Relaxed structures: Sr4RuGaO8

One point defect at a time was put into Sr4RuGaO8: O vacancy (next to 1 Ga); O vacancy (next to 1 Ru); Ga interstitial. The perfect cell has 28 atoms. Its lattice was held, and the atoms relaxed.

Sr4RuGaO8 (Cmmm), spin-polarized, not the ground state, relaxed in PBEsol:
{"group": "Cmmm", "cell": {"a": 5.51, "b": 12.369, "c": 5.51}, "sites": [["Ga", "2a", 0, 0, 0], ["O", "4i", 0, 0.1587, 0], ["O", "4j", 0, 0.3396, 0.5], ["O", "8o", 0.2468, 0.5, 0.254], ["Ru", "2c", 0, 0.5, 0.5], ["Sr", "4i", 0, 0.3544, 0], ["Sr", "4j", 0, 0.1431, 0.5]]}

A neutral O vacancy (next to 1 Ga) in Sr4RuGaO8 (Cmmm), 28-atom cell, spin-polarized, not the ground state, relaxed in PBEsol:
27
Lattice="2.7551 -6.1844 0 5.5101 0 5.5102 -5.5101 0 5.5102" pbc="T T T"
O 1.422 -6.13 1.33
O 0.011 -4.18 2.713
O 2.741 -2.001 2.68
Ru -0.01 -6.154 2.76
Sr -0.008 -1.775 2.781
Sr 2.747 -4.439 2.892
O 1.366 -6.159 4.139
O 1.362 -0.059 4.128
O -1.421 -5.97 4.196
Sr 5.377 -4.495 5.51
Sr 0.143 -4.401 5.51
O 2.774 -4.194 5.51
O 5.682 -2.155 5.51
O -0.084 -2.024 5.51
Sr 2.716 -1.757 5.51
Sr -2.73 -1.608 5.51
Ga 5.523 -0.309 5.51
Ga -0.007 -0.05 5.51
O -1.421 -5.97 6.825
O 1.366 -6.159 6.882
O 1.362 -0.059 6.892
Sr 2.747 -4.439 8.129
Sr -0.008 -1.775 8.24
Ru -0.01 -6.154 8.261
O 0.011 -4.18 8.307
O 2.741 -2.001 8.341
O 1.422 -6.13 9.69

A neutral O vacancy (next to 1 Ru) in Sr4RuGaO8 (Cmmm), 28-atom cell, spin-polarized, not the ground state, relaxed in PBEsol:
27
Lattice="2.7551 -6.1844 0 5.5101 0 5.5102 -5.5101 0 5.5102" pbc="T T T"
Ga 0.004 -0.012 0.001
O 1.394 -0.141 1.411
O -1.372 -0.014 1.387
Ru 0.004 -6.129 2.755
Sr 2.756 -4.543 2.755
O 0.054 -4.159 2.755
Sr -0.123 -1.766 2.755
O -1.371 -6.113 4.137
O 1.394 -0.141 4.099
O -1.372 -0.014 4.123
O 4.116 -0.027 4.115
O 2.764 -4.202 5.436
Sr -2.752 -1.767 5.392
Sr 0 -4.379 5.519
Sr 5.51 -4.379 5.502
O -0.004 -1.98 5.543
O 5.506 -1.98 5.477
Ga 0.004 -0.012 5.509
O -2.746 -4.202 5.584
Sr 2.758 -1.767 5.628
O 4.139 -6.113 6.884
O -1.394 -0.027 6.905
Ru 0 -6.142 8.265
Sr 2.748 -4.434 8.265
O -0.083 -4.099 8.265
O 2.736 -1.984 8.265
Sr 0.126 -1.704 8.265

A neutral Ga interstitial in Sr4RuGaO8 (Cmmm), 28-atom cell, spin-polarized, not the ground state, relaxed in PBEsol:
{"group": "C2", "cell": {"a": 11.02, "b": 11.02, "c": 6.77, "beta": 114.01}, "sites": [["Ga", "2a", 0, 0.0043, 0], ["Ga", "2a", 0, 0.5025, 0], ["Ga", "2b", 0, 0.6193, 0.5], ["O", "4c", 0.0606, 0.5137, 0.345], ["O", "4c", 0.0927, 0.0001, 0.3201], ["O", "4c", 0.1152, 0.8747, 0.9618], ["O", "4c", 0.1211, 0.1254, 0.9873], ["O", "4c", 0.1299, 0.622, 0.0231], ["O", "4c", 0.1344, 0.3781, 0.053], ["O", "4c", 0.1453, 0.723, 0.6482], ["O", "4c", 0.1648, 0.2587, 0.6821], ["Ru", "4c", 0.2457, 0.7466, 0.9842], ["Sr", "4c", 0.0637, 0.2494, 0.2855], ["Sr", "4c", 0.0907, 0.7679, 0.2649], ["Sr", "4c", 0.1746, 0.009, 0.7035], ["Sr", "4c", 0.2014, 0.4804, 0.7604]]}
